Relaxed structures from a DFT study of the reaction Si-C + NH3 → Si-NH2 + H-C of one molecule with one Si-C bond in hydrogenated amorphous silicon carbonitride (SiCN:H) with 39% H (modelled as Si36N22C28H54)

They can include metastable forms, forms that only their symmetry keeps from distorting, and reference structures, such as a clean host or a free molecule. Many lattices were held, and may come from another functional. Learned potentials proposed many of the starting structures, and made any amorphous part.

A cell of the film with the gas or its products, at a minimum along the reaction's path (28 C, 57 H, 23 N and 36 Si atoms), relaxed in r2SCAN+rVV10:
144
Lattice="11.2074 -0.1609 0 -0.1613 11.5685 -0.4409 -0.002 -0.445 11.0987" pbc="T T T"
C 5.504 8.422 -0.285
C 0.99 8.047 -0.215
Si 3.681 2.212 -0.059
H 0.049 8.562 0.033
N 3.279 3.898 0.182
N 8.072 6.893 0.183
N 6.505 11.033 0.206
C 5.575 2.459 0.314
Si 4.609 6.931 0.373
Si 7.392 5.331 0.533
H 6.241 0.376 0.711
N 5.648 5.529 0.671
H 1.512 7.779 0.698
H 10.036 10.692 0.662
N 9.029 10.645 0.783
Si 2.829 11.092 0.807
Si 4.814 4.062 1.039
H 8.459 7.383 0.987
Si 5.768 9.723 0.973
H 5.839 1.883 1.21
N 3.155 1.258 1.289
H 0.606 11.299 1.385
N 4.264 10.307 1.634
H 3 8.171 1.74
H 0.319 2.218 1.867
C 3.653 7.316 1.905
C 1.396 10.787 1.94
N 7.034 9.179 2.006
H 1.117 9.729 2.035
H 3.039 6.442 2.149
C 8.027 4.722 2.181
H 9.121 4.673 2.221
Si 8.535 9.961 2.331
H 7.648 3.708 2.38
H 0.53 4.769 2.451
H 6.864 8.343 2.561
H 9.497 8.866 2.65
H 10.429 11.107 2.57
C 4.212 3.694 2.738
H 4.279 7.556 2.761
Si 3.456 1.988 2.898
H 3.473 4.467 2.982
H 7.676 5.365 2.999
H 5.736 1.321 3.285
Si 0.448 2.577 3.306
N 0.523 4.296 3.349
Si 4.454 10.801 3.303
H 4.989 3.739 3.502
H 1.348 7.278 3.656
C 4.783 1.04 3.755
H 5.796 7.532 3.824
N 8.466 10.935 3.878
H 9.407 2.245 3.998
Si 1.74 -0.113 4.131
C 1.978 1.8 4.059
H 3.937 6.185 4.113
N 10.292 1.789 4.224
N 2.968 10.589 4.218
Si 10.211 0.053 4.323
N 5.81 10.165 4.264
H 7.168 1.994 4.653
H 9.44 5.707 4.669
C 1.386 6.89 4.684
Si 0.581 5.194 4.823
N 0.216 11.209 4.8
H 5.185 4.745 4.882
Si 5.747 8.543 4.92
Si 7.115 11.163 4.987
Si 3.191 6.863 5.171
H 0.812 7.596 5.299
H 8.201 8.292 5.285
C 10.062 5.282 5.467
Si 4.997 1.356 5.572
C 6.856 1.446 5.552
C 4.044 8.457 5.739
Si 2.215 2.609 5.801
H 9.615 4.328 5.77
Si 3.402 10.248 5.85
N 1.553 4.23 5.894
C 7.33 8.039 5.907
H 7.327 4.66 6.036
H 7.281 6.944 5.994
Si 4.895 4.45 6.303
H 10.027 5.973 6.315
C 4.028 2.727 6.399
H 9.524 2 6.539
N 4.678 -0.011 6.679
H 0.176 2.24 6.833
C 6.718 4.236 6.847
C 3.702 5.878 6.786
C 7.292 10.738 6.881
Si 0.736 -0.052 6.95
C 1.129 1.754 7.085
Si 7.229 2.427 7.091
C 2.058 10.497 7.116
Si 2.083 5.096 7.309
H 1.613 9.51 7.271
Si 4.196 7.579 7.362
H 10.146 9.8 7.431
C 8.98 1.959 7.49
H 1.138 6.224 7.535
Si 7.193 8.942 7.537
C 10.334 10.868 7.617
H 6.944 4.823 7.744
Si 5.85 -0.09 7.975
N 5.672 8.206 8.003
Si 8.834 0.206 8.193
Si 4.442 2.357 8.232
H 9.515 2.566 8.23
H 9.181 5.47 8.216
C 6.142 1.68 8.425
H 10.756 5.506 8.629
H 10.782 10.894 8.627
N 2.021 4.054 8.717
N 9.878 6.016 8.721
N 3.261 8.193 8.739
H 0.692 8.851 8.688
Si 2.947 11.104 8.727
Si 1.572 2.35 8.774
N 4.637 3.938 8.911
C 4.761 10.671 8.941
H 6.935 6.315 9.139
H 9.104 8.637 9.199
C 3.12 1.401 9.301
H 7.896 4.139 9.343
H 5.552 4.175 9.279
Si 4.795 8.861 9.332
C 8.037 8.899 9.304
H 3.269 6.698 9.614
Si 1.822 8.689 9.625
H 0.453 2.163 9.743
H 9.606 5.987 9.707
Si 3.28 4.407 9.86
C 8.359 0.534 10.028
Si 6.963 1.94 10.103
Si 7.19 7.406 10.116
N 2.366 10.248 10.239
H 5.143 -0.282 10.255
C 7.871 3.616 10.305
N 3.421 5.994 10.341
H 0.719 6.67 10.374
H 9.264 1.004 10.457
H 8.935 3.402 10.504
Si 7.996 10.463 10.491

A cell of the film with the gas or its products, at a minimum along the reaction's path (28 C, 57 H, 23 N and 36 Si atoms), relaxed in r2SCAN+rVV10:
144
Lattice="11.2074 -0.1609 0 -0.1613 11.5685 -0.4409 -0.002 -0.445 11.0987" pbc="T T T"
C 5.493 8.426 -0.293
C 1.009 8.086 -0.166
Si 3.679 2.221 -0.064
H 0.077 8.613 0.09
N 3.275 3.906 0.183
N 8.069 6.897 0.166
N 6.49 11.034 0.195
C 5.573 2.466 0.302
Si 4.602 6.933 0.365
Si 7.391 5.333 0.519
H 6.23 0.379 0.7
N 5.646 5.534 0.656
H 1.551 7.85 0.744
H 10.021 10.718 0.662
N 9.014 10.637 0.775
Si 2.819 11.107 0.804
Si 4.816 4.068 1.032
H 8.46 7.388 0.967
Si 5.754 9.725 0.966
H 5.84 1.89 1.199
N 3.156 1.27 1.285
H 0.6 11.355 1.386
N 4.249 10.309 1.627
H 0.376 2.248 1.827
H 3.034 8.18 1.791
C 3.664 7.301 1.911
C 1.381 10.82 1.935
N 7.017 9.183 2
H 1.079 9.769 2.023
H 3.031 6.436 2.135
C 8.025 4.739 2.173
H 9.119 4.683 2.214
Si 8.525 9.951 2.327
H 7.638 3.731 2.386
H 0.609 4.778 2.454
H 6.85 8.341 2.547
H 9.461 8.833 2.643
H 10.402 10.987 2.58
C 4.227 3.697 2.735
H 4.311 7.49 2.764
Si 3.459 1.996 2.895
H 3.498 4.476 2.993
H 7.683 5.393 2.986
H 5.73 1.314 3.282
Si 0.457 2.581 3.275
N 0.507 4.301 3.344
Si 4.441 10.8 3.299
H 5.013 3.733 3.491
C 4.776 1.038 3.75
H 1.277 7.291 3.696
H 5.777 7.523 3.826
H 9.397 2.179 3.857
N 8.45 10.923 3.877
Si 1.737 -0.097 4.13
C 1.978 1.812 4.056
N 10.283 1.75 4.131
H 3.867 6.178 4.116
N 2.955 10.592 4.214
Si 10.202 0.022 4.303
N 5.792 10.159 4.262
H 7.158 1.99 4.645
C 1.331 6.889 4.719
Si 0.54 5.18 4.834
H 9.442 5.855 4.799
N 0.21 11.217 4.794
H 5.156 4.77 4.882
Si 5.724 8.538 4.916
Si 7.099 11.161 4.982
Si 3.146 6.864 5.184
H 0.754 7.584 5.346
H 8.175 8.287 5.269
H 9.523 4.193 5.403
C 6.844 1.444 5.544
C 10.005 5.176 5.453
Si 4.987 1.36 5.568
C 4.02 8.456 5.737
Si 2.207 2.617 5.799
Si 3.388 10.251 5.847
N 1.537 4.232 5.899
C 7.31 8.035 5.9
H 7.313 4.649 6.012
H 7.261 6.941 5.996
Si 4.884 4.461 6.303
C 4.019 2.733 6.393
H 9.505 1.994 6.515
H 9.912 5.531 6.485
N 4.664 -0.007 6.675
H 0.165 2.248 6.834
C 6.708 4.239 6.832
C 3.678 5.883 6.795
Si 0.724 -0.044 6.944
C 7.277 10.739 6.875
C 1.118 1.759 7.082
Si 7.221 2.434 7.077
C 2.044 10.503 7.115
Si 2.061 5.099 7.315
H 1.6 9.515 7.274
Si 4.178 7.584 7.361
H 10.125 9.802 7.392
C 8.969 1.956 7.471
H 1.114 6.225 7.542
Si 7.175 8.946 7.525
C 10.319 10.865 7.602
H 6.982 4.82 7.721
Si 5.838 -0.083 7.97
N 5.656 8.214 7.997
Si 8.822 0.21 8.181
Si 4.436 2.365 8.225
H 9.504 2.58 8.198
C 6.135 1.686 8.415
H 10.491 6.495 8.599
H 10.763 10.869 8.614
N 2.003 4.057 8.724
N 3.248 8.203 8.741
H 0.679 8.83 8.703
Si 2.937 11.114 8.721
Si 1.563 2.351 8.772
N 4.625 3.945 8.906
N 10.007 5.64 8.873
C 4.749 10.678 8.936
H 10.748 4.956 9.04
H 6.912 6.31 9.13
H 9.103 8.665 9.2
C 3.114 1.41 9.297
H 7.982 4.139 9.34
H 5.544 4.194 9.258
Si 4.785 8.869 9.328
C 8.027 8.893 9.29
H 3.26 6.701 9.608
Si 1.823 8.698 9.639
H 0.441 2.16 9.739
H 9.567 5.836 9.776
Si 3.27 4.411 9.859
C 8.351 0.533 10.018
Si 6.96 1.95 10.09
Si 7.174 7.4 10.103
H 5.131 -0.272 10.249
N 2.352 10.265 10.234
C 7.882 3.615 10.3
N 3.408 5.999 10.338
H 9.257 1 10.446
H 0.723 6.695 10.463
Si 7.982 10.464 10.484
H 8.928 3.367 10.554

A cell of the film after the reaction (28 C, 57 H, 23 N and 36 Si atoms), relaxed in r2SCAN+rVV10:
144
Lattice="11.2074 -0.1609 0 -0.1613 11.5685 -0.4409 -0.002 -0.445 11.0987" pbc="T T T"
Si 8.03 11.156 -0.252
C 5.611 8.39 -0.231
H 0.158 8.471 -0.081
Si 3.734 2.152 -0.032
N 3.314 3.847 0.171
N 6.409 11.128 0.255
C 5.615 2.453 0.356
Si 4.657 6.893 0.383
H 1.453 7.37 0.447
N 8.129 6.8 0.549
Si 7.412 5.229 0.689
H 6.061 0.422 0.799
N 5.672 5.497 0.772
Si 2.831 11.017 0.822
Si 5.783 9.752 0.998
Si 4.813 4.033 1.079
N 8.914 11.274 1.217
N 3.161 1.194 1.298
H 5.928 1.916 1.26
H 8.665 7.152 1.335
H 2.837 8.095 1.423
H 0.548 11.071 1.413
H 9.88 0.314 1.734
C 3.439 7.247 1.743
N 4.258 10.256 1.666
H 2.786 6.367 1.813
H 0.266 2.111 1.938
N 7.147 9.287 1.967
C 1.404 10.679 1.97
H 1.234 9.601 2.104
C 7.979 4.45 2.293
H 7.117 8.333 2.322
H 7.631 3.411 2.373
H 9.073 4.432 2.372
H 0.562 4.672 2.514
H 9.57 8.969 2.509
Si 8.595 10.101 2.453
C 4.111 3.679 2.743
H 3.816 7.488 2.724
H 10.499 10.96 2.768
Si 3.434 1.949 2.909
H 3.322 4.43 2.878
H 7.581 5 3.155
H 5.749 1.344 3.287
H 5.347 7.81 3.311
Si 4.466 10.83 3.295
Si 0.424 2.483 3.376
N 0.444 4.205 3.407
H 4.81 3.787 3.571
H 1.294 7.166 3.699
C 4.8 1.06 3.759
C 1.974 1.723 4.087
H 9.401 2.096 4.111
H 3.922 6.153 4.073
N 8.544 10.818 4.08
Si 1.752 -0.188 4.165
N 5.817 10.192 4.212
N 3.011 10.581 4.24
N 10.306 1.679 4.327
Si 10.273 -0.053 4.503
Si 5.556 8.518 4.583
H 7.251 1.883 4.683
C 1.357 6.782 4.729
H 7.948 8.008 4.695
H 5.256 4.648 4.893
Si 0.581 5.079 4.891
N 0.294 11.114 4.913
H 9.457 5.742 5.096
Si 7.132 11.08 5.051
Si 3.18 6.781 5.176
C 7.071 7.835 5.333
H 0.798 7.493 5.354
H 6.96 6.753 5.489
Si 5.046 1.294 5.587
C 6.9 1.363 5.584
H 9.617 4.062 5.639
C 10.095 5.047 5.657
C 4.038 8.393 5.695
Si 2.258 2.519 5.836
N 1.612 4.141 5.919
Si 3.445 10.197 5.862
H 7.379 4.547 6.038
Si 4.949 4.359 6.316
C 4.074 2.641 6.423
H 9.584 1.863 6.586
N 4.754 -0.089 6.692
H 10.141 5.369 6.704
C 3.757 5.8 6.766
H 9.037 7.062 6.786
H 0.23 2.159 6.904
C 6.774 4.15 6.864
C 7.358 10.534 6.895
Si 7.311 8.595 7.005
Si 0.81 -0.129 7.052
C 1.189 1.678 7.14
Si 7.287 2.337 7.121
C 2.143 10.432 7.16
Si 2.144 5.016 7.329
Si 4.335 7.497 7.295
H 1.704 9.44 7.287
N 8.845 7.873 7.362
C 9.022 1.827 7.525
H 1.18 6.128 7.575
H 10.251 9.729 7.584
H 7.022 4.762 7.739
C 10.417 10.805 7.74
N 5.886 8.051 7.905
Si 5.933 -0.228 7.985
Si 4.515 2.24 8.243
Si 8.881 0.075 8.252
H 9.562 2.42 8.274
H 9.273 7.76 8.269
C 6.216 1.561 8.443
H 0.881 8.727 8.603
N 2.114 3.969 8.723
N 3.454 8.109 8.7
Si 1.659 2.272 8.815
H 10.854 10.89 8.751
Si 3.051 10.997 8.762
N 4.731 3.824 8.911
C 4.861 10.541 8.926
H 8.252 9.192 9.04
C 3.206 1.302 9.331
H 5.648 4.077 9.263
H 7.363 6.546 9.331
Si 5.021 8.734 9.266
H 7.88 4.229 9.428
H 3.477 6.608 9.502
Si 1.982 8.559 9.574
H 0.555 2.104 9.804
Si 3.379 4.333 9.841
H 0.614 6.642 10.024
C 8.408 0.556 10.095
Si 7.003 1.934 10.127
C 8.387 9.017 10.109
H 5.302 -0.435 10.237
H 9.465 8.819 10.216
N 3.585 5.927 10.256
N 2.446 10.124 10.25
H 9.337 1.072 10.403
C 7.889 3.632 10.35
H 8.96 3.422 10.508
Si 7.417 7.45 10.505
C 1.013 7.419 10.69

A cell of the film with the gas or its products, at a minimum along the reaction's path (28 C, 57 H, 23 N and 36 Si atoms), relaxed in r2SCAN+rVV10:
144
Lattice="11.5693 0.2679 -0.4327 0.2692 11.4984 0.0281 -0.4302 0.0328 11.6362" pbc="T T T"
C 7.799 11.176 0.048
H 8.197 3.51 0.223
Si 8.741 1.092 0.252
N 4.886 3.091 0.331
C 5.294 7.004 0.274
H 0.33 3.562 0.504
H 0.395 5.462 0.508
H 3.487 9.841 0.639
C 0.113 2.518 0.716
H 11.335 8.561 0.654
C 7.94 2.703 0.929
Si 3.337 3.777 0.885
Si 3.592 6.889 1.018
H 4.712 10.921 1.01
Si 1.692 1.606 1.127
H 10.947 2.811 1.085
H 6.05 7.04 1.065
C 0.65 8.943 1.062
Si 0.272 10.774 1.131
C 4.979 0.356 1.173
C 10.095 0.398 1.49
Si 6.198 3.178 1.498
H 10.638 1.292 1.828
H 8.505 2.951 1.846
H 8.633 7.386 1.8
Si 6.903 11.111 1.753
N 1.71 11.516 1.78
H 6.349 4.615 1.877
C 3.278 5.294 1.902
C 2.829 2.501 2.209
H 11.483 6.948 2.334
H 3.979 9.011 2.251
C 3.381 8.109 2.434
Si 4.235 1.337 2.543
H 4.194 5.146 2.502
Si 1.57 8.527 2.646
H 7.714 6.393 2.716
N 8.23 7.274 2.731
N 6.213 9.862 2.785
N 7.715 0.461 2.896
N 5.641 2.307 2.916
H 6.794 9.036 2.987
H 9.567 9.87 3.23
Si 9.609 11.355 3.162
C 0.821 6.969 3.309
Si 2.031 5.557 3.367
H 9.02 7.135 3.363
Si 2.041 11.406 3.46
H 5.528 6.806 3.6
C 3.576 0.155 3.846
Si 2.008 2.73 3.846
N 1.056 4.181 3.844
N 1.375 9.853 3.758
Si 6.797 1.513 3.931
Si 4.211 7.391 3.981
N 0.961 1.335 4.077
Si 5.278 10.44 4.173
H 7.178 3.688 4.268
H 0.533 7.096 4.363
N 7.644 2.84 4.592
H 10.684 5.79 4.623
N 3.242 5.988 4.594
N 10.19 0.305 4.705
Si 11.472 4.552 4.75
H 1.087 9.57 4.682
Si 11.297 1.655 4.84
N 10.419 3.159 4.853
H 5.359 4.494 4.903
C 5.836 0.448 5.1
C 4.677 8.866 5.109
H 9.449 8.74 5.178
Si 4.088 1.129 5.403
C 3.149 2.843 5.38
Si 3.977 4.607 5.44
H 8.45 5.659 5.435
Si 8.877 3.21 5.724
H 3.808 9.166 5.714
H 5.451 8.521 5.812
H 8.261 9.837 5.887
H 6.44 0.289 6.001
C 9.257 9.399 6.03
H 1.455 10.211 6.171
Si 10.581 10.707 6.172
C 8.561 4.966 6.277
H 0.718 8.59 6.261
N 0.861 4.28 6.626
N 0.66 1.519 6.741
C 0.717 9.596 6.706
Si 1.83 2.847 6.814
H 7.623 4.99 6.846
H 1.415 5.129 6.757
N 3.74 0.357 6.896
H 9.355 5.351 6.926
H 9.234 8.781 6.934
H 4.437 10.93 6.957
N 8.463 2.196 7.128
N 3.995 5.011 7.119
H 7.503 2.542 7.279
H 4.101 5.985 7.383
H 5.424 2.973 7.913
H 7.112 11.091 7.901
C 10.557 11.58 7.859
Si 0.258 0.914 8.296
Si 4.244 3.8 8.327
H 2.812 8.718 8.253
Si 3.223 0.852 8.444
Si 8.739 1.009 8.364
C 2.741 2.688 8.427
Si 1.593 9.579 8.354
H 11.191 5.085 8.701
H 0.686 6.151 8.653
N 7.682 11.418 8.677
C 1.978 11.338 8.839
H 10.801 6.768 9.148
H 9.197 8.7 9.114
H 5.503 1.188 9.268
Si 10.833 10.432 9.383
N 0.116 2.241 9.475
C 0.043 5.775 9.454
H 4.576 4.472 9.598
N 0.544 8.962 9.622
C 4.596 0.778 9.72
H 6.583 9.362 9.797
C 9.328 9.444 9.915
H 5.095 11.218 9.948
H 8.445 2.741 10.032
Si 1.712 2.767 9.998
C 8.923 1.752 10.123
Si 7.7 10.317 10.058
Si 10.724 1.91 10.388
H 3.501 9.534 10.585
Si 1.835 11.34 10.669
H 9.594 8.874 10.812
Si 0.978 5.604 11.043
C -0.028 11.365 11.034
N 1.929 4.146 11.061
H 6.274 0.265 11.186
C 2.24 1.451 11.204
Si 1.293 8.593 11.183
H 5.07 6.176 11.264
H 4.968 7.946 11.31
C 2.683 9.8 11.263
Si 4.077 1.472 11.382
N 1.928 7.004 11.389

A cell of the film with the gas or its products, at a minimum along the reaction's path (28 C, 57 H, 23 N and 36 Si atoms), relaxed in r2SCAN+rVV10:
144
Lattice="11.5693 0.2679 -0.4327 0.2692 11.4984 0.0281 -0.4302 0.0328 11.6362" pbc="T T T"
H 7.007 11.264 -0.163
Si 4.607 1.228 -0.135
Si 8.781 1.097 0.121
H 8.473 10.366 0.135
H 8.138 3.445 0.318
C 5.295 6.922 0.325
N 4.968 2.884 0.457
H 7.406 8.941 0.528
H 0.416 3.492 0.604
H 11.278 8.513 0.651
H 3.435 9.756 0.704
C 0.202 2.443 0.78
H 0.565 5.318 0.768
C 7.962 2.582 0.981
Si 3.443 3.646 0.986
H 11.033 2.716 1.148
Si 3.603 6.825 1.099
H 6.08 6.8 1.078
C 0.611 8.872 1.071
H 4.746 10.654 1.093
Si 1.759 1.504 1.19
Si 0.256 10.712 1.155
C 5.362 11.529 1.331
C 10.055 0.347 1.478
N 7.64 9.238 1.465
Si 6.255 2.98 1.645
H 10.594 1.241 1.824
N 1.706 11.425 1.834
H 8.596 2.782 1.864
C 3.362 5.205 1.972
H 6.364 4.406 2.067
H 7.662 8.426 2.077
Si 6.835 10.583 2.238
C 2.92 2.356 2.285
H 11.478 6.842 2.361
H 3.926 8.975 2.361
C 3.355 8.053 2.526
Si 4.286 1.11 2.64
H 4.268 5.122 2.597
Si 1.52 8.458 2.665
N 5.703 2.055 3.027
N 7.966 11.625 3.118
H 5.963 8.676 3.249
Si 9.668 11.231 3.19
C 0.825 6.875 3.312
H 9.829 9.761 3.27
Si 2.055 5.473 3.378
N 6.079 9.658 3.471
Si 1.988 11.331 3.528
N 1.102 4.096 3.827
N 1.296 9.778 3.786
Si 2.043 2.643 3.885
H 5.469 6.919 3.887
C 3.766 11.575 4.021
N 0.952 1.286 4.109
Si 6.818 1.258 4.084
Si 4.067 7.378 4.172
H 0.557 6.999 4.371
H 10.762 5.778 4.584
Si 5.048 10.347 4.621
N 10.212 0.292 4.735
H 6.95 3.303 4.737
N 3.188 5.913 4.672
H 0.972 9.488 4.696
N 7.67 2.571 4.773
N 10.448 3.167 4.766
Si 11.298 1.654 4.868
H 5.332 4.439 4.867
H 8.364 5.608 4.973
Si -0.051 4.26 5.15
C 5.742 0.374 5.308
H 9.59 8.671 5.26
C 3.142 2.822 5.442
C 4.291 8.794 5.444
Si 4.026 1.13 5.495
Si 3.979 4.551 5.486
H 8.338 9.837 5.648
Si 8.944 3.27 5.677
C 8.473 5.06 5.915
H 3.33 9.016 5.921
C 9.283 9.411 6.008
H 4.957 8.406 6.231
H 1.488 10.171 6.191
Si 10.626 10.702 6.198
H 6.21 0.341 6.29
H 0.742 8.557 6.295
H 7.508 5.084 6.437
H 9.195 5.601 6.538
N 0.879 4.28 6.631
H 1.426 5.139 6.73
C 0.752 9.564 6.738
N 0.665 1.541 6.776
Si 1.844 2.847 6.876
H 9.085 8.87 6.936
N 3.641 0.331 6.959
H 4.222 10.858 6.991
N 4.082 4.947 7.16
N 9.039 2.625 7.292
H 7.714 11.245 7.317
H 4.165 5.919 7.436
H 9.633 3.275 7.821
H 5.484 2.876 7.922
C 10.641 11.594 7.871
N 7.801 11.69 8.23
Si 0.341 0.886 8.323
Si 8.918 1.223 8.305
H 2.835 8.655 8.297
Si 4.334 3.72 8.36
Si 1.627 9.528 8.389
Si 3.262 0.813 8.534
C 2.796 2.655 8.487
H 0.458 5.509 8.781
H 9.329 8.655 8.86
C 2.022 11.281 8.894
H 6.57 9.597 9.189
H 10.777 5.014 9.323
H 10.942 6.79 9.312
H 5.565 1.125 9.354
Si 10.857 10.408 9.352
N 0.236 2.195 9.54
Si 7.734 10.487 9.488
H 4.685 4.386 9.634
N 0.56 8.906 9.641
C 9.279 9.451 9.613
C -0.076 5.576 9.733
C 4.663 0.68 9.786
H 5.158 11.108 9.926
H 8.648 2.915 10.049
C 9.034 1.885 10.092
Si 1.827 2.693 10.086
Si 10.819 1.882 10.429
H 9.291 8.946 10.588
H 3.504 9.439 10.661
Si 1.849 11.256 10.715
C -0.026 11.308 11.061
N 2.036 4.049 11.171
Si 1.032 5.476 11.213
H 4.969 6.142 11.231
Si 1.276 8.509 11.212
C 7.617 11.204 11.175
C 2.326 1.324 11.281
C 2.666 9.706 11.316
H 5.023 7.903 11.438
N 1.938 6.926 11.465

A cell of the film after the reaction (28 C, 57 H, 23 N and 36 Si atoms), relaxed in r2SCAN+rVV10:
144
Lattice="11.5693 0.2679 -0.4327 0.2692 11.4984 0.0281 -0.4302 0.0328 11.6362" pbc="T T T"
H 5.537 7.922 -0.069
H 7.033 10.98 -0.074
Si 8.784 1.062 0.176
C 5.316 6.928 0.332
N 4.971 2.869 0.432
H 8.218 3.438 0.383
H 0.389 3.474 0.615
H 11.297 8.467 0.644
H 3.439 9.735 0.676
H 8.512 9.668 0.7
C 0.184 2.42 0.78
H 0.564 5.307 0.753
C 8.001 2.574 1.033
Si 3.44 3.628 0.959
H 6.069 6.708 1.097
Si 3.614 6.804 1.068
C 0.621 8.84 1.063
Si 0.261 10.675 1.146
H 4.763 10.656 1.089
Si 1.748 1.485 1.173
H 11.02 2.676 1.152
N 7.718 9.446 1.285
C 5.353 11.555 1.3
C 10.043 0.267 1.481
Si 6.259 2.976 1.63
H 10.57 1.178 1.807
H 7.889 8.584 1.791
N 1.697 11.406 1.82
H 8.592 2.767 1.947
C 3.361 5.184 1.941
H 6.354 4.406 2.034
Si 6.859 10.653 2.173
C 2.909 2.344 2.262
H 3.962 8.926 2.33
H 11.482 6.826 2.361
C 3.362 8.023 2.497
Si 4.282 1.117 2.613
H 4.269 5.098 2.562
Si 1.538 8.432 2.655
N 5.693 2.065 3.02
N 7.967 11.668 3.126
Si 9.647 11.209 3.211
C 0.834 6.855 3.305
N 6.018 9.647 3.282
H 9.77 9.734 3.313
Si 2.062 5.451 3.355
H 6.408 8.726 3.462
Si 1.992 11.307 3.509
N 1.096 4.077 3.802
H 5.5 6.862 3.834
N 1.306 9.753 3.774
Si 2.034 2.623 3.866
C 3.775 11.553 3.977
N 0.949 1.258 4.099
Si 6.802 1.277 4.093
Si 4.109 7.345 4.118
H 0.577 6.976 4.367
H 10.74 5.75 4.538
Si 5.069 10.325 4.532
N 3.208 5.889 4.64
N 10.203 0.264 4.736
N 10.432 3.14 4.745
H 0.989 9.462 4.686
N 7.64 2.584 4.809
H 6.913 3.31 4.813
Si 11.288 1.629 4.855
H 5.338 4.404 4.881
H 8.382 5.605 5.007
Si -0.067 4.237 5.116
C 5.735 0.346 5.288
H 9.569 8.613 5.315
C 3.13 2.791 5.422
C 4.359 8.765 5.382
Si 4.013 1.091 5.47
Si 3.973 4.525 5.47
Si 8.942 3.259 5.689
H 8.316 9.793 5.689
C 8.503 5.055 5.946
H 3.409 8.992 5.882
C 9.268 9.375 6.043
H 5.042 8.389 6.161
H 1.471 10.133 6.186
Si 10.612 10.674 6.198
H 6.2 0.295 6.272
H 0.712 8.521 6.281
H 7.549 5.088 6.487
N 0.856 4.262 6.601
H 9.245 5.584 6.556
H 1.409 5.118 6.696
C 0.728 9.528 6.726
N 0.64 1.521 6.766
N 3.597 0.282 6.918
Si 1.82 2.828 6.851
H 9.089 8.865 6.993
H 4.225 10.826 6.965
N 4.049 4.921 7.145
N 9.044 2.603 7.301
H 7.766 11.175 7.29
H 4.119 5.894 7.425
H 9.661 3.233 7.829
H 5.449 2.845 7.875
C 10.618 11.563 7.868
N 7.793 11.648 8.193
Si 0.306 0.866 8.312
Si 8.903 1.19 8.3
Si 4.304 3.686 8.335
H 2.804 8.631 8.295
Si 1.59 9.496 8.379
Si 3.192 0.775 8.485
C 2.76 2.627 8.459
H 0.422 5.383 8.765
C 1.973 11.251 8.874
H 9.242 8.623 9.053
H 5.426 1.127 9.211
H 10.983 6.787 9.244
H 6.561 9.584 9.22
H 10.712 5.029 9.367
Si 10.838 10.395 9.365
N 0.207 2.174 9.529
Si 7.699 10.504 9.508
H 4.668 4.332 9.614
N 0.525 8.879 9.637
C 4.578 0.662 9.72
C -0.093 5.542 9.718
C 9.246 9.489 9.728
H 5.123 11.102 9.862
C 9.022 1.833 10.104
Si 1.803 2.671 10.065
H 8.604 2.851 10.068
Si 10.806 1.859 10.428
H 6.602 0.887 10.541
H 3.499 9.418 10.635
H 9.281 9.063 10.74
Si 1.839 11.237 10.699
C 7.377 11.522 11.012
N 2.023 4.025 11.149
C -0.029 11.29 11.06
Si 1.026 5.457 11.192
H 5 6.226 11.162
Si 1.275 8.484 11.196
C 2.307 1.31 11.261
C 2.663 9.687 11.29
N 1.941 6.902 11.434
Si 4.158 1.252 11.463
